Relaxed structures: P63/mmc Be(0001) on C2/c Bi2Ti4O11(201)

15 cells of Be(0001) on 1 of Bi2Ti4O11(201), with [1-100] along [010]; the film is strained by +0.1% and −2.9% in the plane and +0.1% along its normal. The learned potential PET-MAD placed the film on the substrate, for up to three pairs of terminations. DFT then relaxed up to 6 Å on each side of the interface, with the rest of the substrate held and the rest of the film rigid, and the same atoms of each slab alone.

The interface (90 Be, 12 Bi, 66 O and 24 Ti atoms), relaxed in r2SCAN+rVV10:
192
Lattice="3.8013 0 0 -1.9007 16.9789 0 0 0 43.2" pbc="T T F"
O 1.039 8.762 7.056
O 0.832 5.458 7.399
O 2.95 2.731 7.616
Bi 2.428 6.795 7.845
O 0.972 0.592 7.95
O 0.972 15.92 8.148
Ti 2.848 1.046 8.217
O -0.942 13.766 8.287
Ti 0.95 9.566 8.549
O 0.964 11.685 8.496
Ti -0.928 15.61 8.531
O -0.938 10.029 8.703
Bi 0.633 3.938 8.825
Ti -0.927 11.996 8.798
O 1.065 7.737 9.343
O 2.796 5.229 9.515
O 2.863 1.435 9.963
O -0.937 15.756 10.306
O -0.925 12.198 10.652
O 0.937 9.732 10.867
Ti 1.031 7.785 11.245
O 2.89 7.485 11.343
Bi 1.087 13.607 11.364
O 0.971 5.797 11.471
Ti 2.851 1.787 11.749
O 2.93 3.57 11.705
Ti 2.863 5.486 11.672
O 0.957 1.392 11.977
Ti -0.908 16.428 12.086
O 0.963 16.628 12.13
Bi -0.566 10.486 12.172
O -0.998 14.463 12.509
O 0.98 11.989 12.718
O 0.948 8.345 13.092
O 2.854 5.595 13.504
O 2.821 1.951 13.879
O -0.902 16.456 14.087
Bi 0.695 3.305 14.423
O 0.937 14.225 14.504
Ti -0.98 14.517 14.522
O -0.958 12.525 14.659
Ti 0.951 8.494 14.898
O 0.862 10.343 14.902
Ti 0.951 12.193 14.905
O 2.843 8.162 15.144
Ti 2.821 6.17 15.282
O 0.937 6.462 15.3
Bi 2.595 0.403 15.38
O 2.899 4.231 15.716
O 0.921 1.757 15.925
O -0.948 15.092 16.299
O 0.948 12.342 16.711
O 0.98 8.698 17.086
O 2.803 6.224 17.294
Bi -0.695 10.052 17.631
O 0.963 3.993 17.711
Ti 2.881 4.285 17.729
O 2.859 2.293 17.867
O 1.038 0.112 18.109
Ti 0.95 1.961 18.112
Ti -0.951 15.241 18.105
O 0.958 14.909 18.351
Ti 0.98 12.917 18.489
O -0.937 13.209 18.507
Bi 1.206 7.149 18.587
O 0.902 10.978 18.923
O -0.921 8.504 19.132
O 2.848 4.86 19.507
O 0.953 2.11 19.918
O -0.98 15.445 20.293
O 1.038 12.967 20.485
Bi 0.758 16.743 20.706
O -0.978 10.7 20.93
Ti 0.918 11.098 20.918
O 0.912 9.041 21.147
O 2.536 6.889 21.181
Ti -0.949 8.719 21.246
Ti 2.839 5 21.318
O 0.934 4.638 21.566
Ti 0.93 2.661 21.722
O 2.837 2.998 21.755
Bi -1.214 14.008 21.911
O 0.96 0.626 22.071
O 0.887 15.297 22.25
O 0.949 11.659 22.666
O -0.956 8.579 23.173
O 2.948 5.548 23.356
O 0.95 2.509 23.681
Bi 1.408 6.928 23.665
Ti 0.924 0.662 23.957
O 2.803 0.405 24.281
Ti 0.954 11.873 24.446
O 0.986 13.669 24.413
O -0.985 15.704 24.381
O -0.943 11.469 24.6
O 0.964 9.761 24.677
Ti -0.884 9.585 24.895
Ti 0.904 15.448 24.927
Bi 2.915 3.657 24.977
O 2.407 7.752 25.715
O 0.747 1.143 26.168
O 0.648 5.938 26.274
Be 1.28 7.279 26.749
Be 1.257 2.412 26.985
Be 1.264 4.634 26.986
Be 3.227 1.133 27.074
Be -0.723 8.384 27.118
Be -0.616 16.914 27.066
Be -0.565 5.729 27.23
Be 1.098 9.502 27.21
Be 1.132 13.707 27.199
Be -0.766 14.788 27.193
Be -0.767 12.64 27.28
Be 1.155 15.844 27.32
Be 3.092 3.486 27.393
Be -0.783 10.505 27.357
Be 1.124 11.6 27.362
Be 0.62 8.061 28.835
Be 2.539 6.934 28.95
Be 2.51 0.189 28.986
Be 0.65 3.557 28.996
Be 2.522 4.711 29.038
Be 2.457 9.251 29.047
Be -1.323 16.043 29.015
Be 0.615 1.319 29.097
Be 2.514 2.387 29.052
Be 0.629 5.802 29.125
Be 0.522 10.401 29.089
Be 2.424 11.536 29.107
Be 0.526 12.671 29.118
Be -1.385 13.789 29.074
Be 0.528 14.889 29.096
Be 1.204 6.975 30.821
Be -0.704 8.093 30.817
Be 1.168 9.227 30.824
Be 1.196 0.177 30.866
Be 3.102 1.306 30.854
Be 1.206 2.445 30.855
Be 3.118 3.574 30.869
Be 1.211 4.694 30.866
Be 3.104 5.83 30.86
Be -0.745 10.364 30.875
Be 1.149 11.497 30.883
Be -0.755 12.642 30.87
Be 1.158 13.785 30.869
Be -0.736 14.915 30.869
Be 1.183 16.041 30.866
Be 2.483 0.181 32.663
Be 0.582 1.313 32.663
Be 2.483 2.445 32.663
Be 0.582 3.577 32.663
Be 2.483 4.709 32.663
Be 0.582 5.84 32.663
Be 2.483 6.973 32.663
Be 0.582 8.104 32.663
Be 2.483 9.236 32.663
Be 0.582 10.368 32.663
Be 2.483 11.5 32.663
Be 0.582 12.632 32.663
Be -1.319 13.764 32.663
Be 0.582 14.896 32.663
Be -1.319 16.028 32.663
Be 1.186 0.18 34.449
Be 3.086 1.312 34.449
Be 1.186 2.444 34.449
Be 3.086 3.576 34.449
Be 1.186 4.708 34.449
Be 3.086 5.84 34.449
Be 1.186 6.972 34.449
Be -0.715 8.104 34.449
Be 1.186 9.236 34.449
Be -0.715 10.368 34.449
Be 1.186 11.499 34.449
Be -0.715 12.632 34.449
Be 1.186 13.763 34.449
Be -0.715 14.895 34.449
Be 1.186 16.027 34.449
Be 2.481 0.178 36.284
Be 0.58 1.31 36.284
Be 2.481 2.442 36.284
Be 0.58 3.573 36.284
Be 2.481 4.705 36.284
Be 0.58 5.837 36.284
Be 2.481 6.969 36.284
Be 0.58 8.101 36.284
Be 2.481 9.233 36.284
Be 0.58 10.365 36.284
Be 2.481 11.497 36.284
Be 0.58 12.629 36.284
Be -1.321 13.761 36.284
Be 0.58 14.893 36.284
Be -1.321 16.025 36.284

The slab of C2/c Bi2Ti4O11(201) alone (12 Bi, 66 O and 24 Ti atoms), relaxed in r2SCAN+rVV10:
102
Lattice="3.8013 0 0 -1.9007 16.9789 0 0 0 32" pbc="T T F"
O 1.039 8.762 6.557
O 0.832 5.458 6.9
O 2.95 2.731 7.117
Bi 2.428 6.795 7.345
O 0.972 0.592 7.45
O 0.972 15.92 7.648
Ti 2.848 1.046 7.718
O -0.942 13.766 7.787
Ti 0.95 9.566 8.05
O 0.964 11.685 7.997
Ti -0.928 15.61 8.031
O -0.938 10.029 8.203
Bi 0.633 3.938 8.325
Ti -0.927 11.996 8.299
O 1.065 7.737 8.844
O 2.796 5.229 9.015
O 2.863 1.435 9.463
O -0.937 15.756 9.806
O -0.925 12.198 10.153
O 0.937 9.732 10.367
Ti 1.031 7.785 10.745
O 2.89 7.485 10.844
Bi 1.087 13.607 10.864
O 0.971 5.797 10.972
Ti 2.851 1.787 11.249
O 2.93 3.57 11.205
Ti 2.863 5.486 11.172
O 0.957 1.392 11.477
Ti -0.908 16.428 11.587
O 0.963 16.628 11.63
Bi -0.566 10.486 11.672
O -0.998 14.463 12.009
O 0.98 11.989 12.218
O 0.948 8.345 12.593
O 2.854 5.595 13.005
O 2.821 1.951 13.379
O -0.902 16.456 13.588
Bi 0.695 3.305 13.924
O 0.937 14.225 14.004
Ti -0.98 14.517 14.022
O -0.958 12.525 14.16
Ti 0.951 8.494 14.399
O 0.862 10.343 14.402
Ti 0.951 12.193 14.406
O 2.843 8.162 14.645
Ti 2.821 6.17 14.782
O 0.937 6.462 14.8
Bi 2.595 0.403 14.881
O 2.899 4.231 15.217
O 0.921 1.757 15.425
O -0.948 15.092 15.8
O 0.948 12.342 16.212
O 0.98 8.698 16.586
O 2.803 6.224 16.795
Bi -0.695 10.052 17.131
O 0.963 3.993 17.211
Ti 2.881 4.285 17.23
O 2.859 2.293 17.367
O 1.038 0.112 17.609
Ti 0.95 1.961 17.613
Ti -0.951 15.241 17.606
O 0.958 14.909 17.852
Ti 0.98 12.917 17.989
O -0.937 13.209 18.008
Bi 1.206 7.149 18.088
O 0.902 10.978 18.424
O -0.921 8.504 18.633
O 2.848 4.86 19.007
O 0.953 2.11 19.419
O -0.98 15.445 19.794
O 0.948 13.002 19.99
Bi 0.571 16.934 20.339
O -0.977 10.814 20.376
Ti 0.9 11.006 20.424
O 0.932 9.067 20.541
Ti 2.846 4.97 20.84
O 2.762 6.882 20.814
Ti -0.964 8.671 20.766
O 0.932 4.666 21.046
Bi -1.105 13.821 21.139
O 2.816 2.974 21.173
Ti 0.886 2.67 21.267
O 0.972 0.724 21.644
O 0.916 15.241 21.854
O 0.93 11.69 22.194
O -0.97 9.04 22.549
O 2.907 5.212 22.996
O 0.824 2.728 23.174
Bi 1.277 6.522 23.649
Ti 0.913 15.443 23.712
O 2.832 0.419 23.781
Ti 0.941 0.885 23.959
Ti 0.927 11.821 23.973
O -0.97 15.749 24.015
O 0.938 13.662 24.189
Ti -0.95 9.41 24.304
O -0.975 11.503 24.345
O 0.925 9.866 24.57
Bi 3.27 3.689 24.654
O 2.747 7.703 24.855
O 1.064 5.024 25.089
O 0.869 1.669 25.454

The strained slab of P63/mmc Be(0001) alone (90 Be atoms), relaxed in r2SCAN+rVV10:
90
Lattice="3.8013 0 0 -1.9007 16.9789 0 0 0 22.4" pbc="T T F"
Be 1.162 0.179 6.612
Be 3.062 1.311 6.612
Be 1.162 2.443 6.611
Be 3.062 3.575 6.612
Be 1.162 4.707 6.611
Be 3.062 5.839 6.611
Be 1.162 6.971 6.611
Be -0.739 8.103 6.611
Be 1.162 9.235 6.611
Be -0.739 10.367 6.611
Be 1.162 11.499 6.611
Be -0.739 12.63 6.611
Be 1.162 13.762 6.611
Be -0.739 14.894 6.611
Be 1.162 16.026 6.611
Be 2.469 0.182 8.457
Be 0.568 1.314 8.457
Be 2.469 2.446 8.457
Be 0.568 3.578 8.457
Be 2.469 4.71 8.457
Be 0.568 5.841 8.457
Be 2.469 6.973 8.457
Be 0.568 8.105 8.457
Be 2.469 9.237 8.457
Be 0.568 10.369 8.457
Be 2.469 11.501 8.457
Be 0.568 12.633 8.457
Be -1.332 13.765 8.457
Be 0.568 14.897 8.457
Be -1.333 16.029 8.457
Be 1.171 0.183 10.276
Be 3.072 1.315 10.276
Be 1.171 2.447 10.276
Be 3.072 3.579 10.276
Be 1.171 4.711 10.276
Be 3.072 5.843 10.276
Be 1.171 6.975 10.276
Be -0.729 8.107 10.276
Be 1.171 9.239 10.276
Be -0.729 10.37 10.276
Be 1.171 11.502 10.276
Be -0.729 12.634 10.276
Be 1.171 13.766 10.276
Be -0.729 14.898 10.276
Be 1.171 16.03 10.276
Be 2.465 0.181 12.088
Be 0.565 1.313 12.088
Be 2.465 2.445 12.088
Be 0.565 3.577 12.088
Be 2.465 4.709 12.088
Be 0.565 5.841 12.088
Be 2.465 6.973 12.088
Be 0.565 8.105 12.088
Be 2.465 9.237 12.088
Be 0.565 10.369 12.088
Be 2.465 11.501 12.088
Be 0.565 12.633 12.088
Be -1.336 13.764 12.088
Be 0.565 14.896 12.088
Be -1.336 16.028 12.088
Be 1.168 0.181 13.874
Be 3.069 1.313 13.874
Be 1.168 2.445 13.874
Be 3.069 3.577 13.874
Be 1.169 4.708 13.874
Be 3.069 5.84 13.874
Be 1.169 6.972 13.874
Be -0.732 8.104 13.874
Be 1.169 9.236 13.874
Be -0.732 10.368 13.874
Be 1.169 11.5 13.874
Be -0.732 12.632 13.874
Be 1.169 13.764 13.874
Be -0.732 14.896 13.874
Be 1.169 16.028 13.874
Be 2.463 0.178 15.709
Be 0.563 1.31 15.709
Be 2.463 2.442 15.709
Be 0.563 3.574 15.709
Be 2.463 4.706 15.709
Be 0.563 5.838 15.709
Be 2.463 6.97 15.709
Be 0.563 8.102 15.709
Be 2.463 9.234 15.709
Be 0.563 10.366 15.709
Be 2.463 11.497 15.709
Be 0.563 12.629 15.709
Be -1.338 13.761 15.709
Be 0.563 14.893 15.709
Be -1.338 16.025 15.709
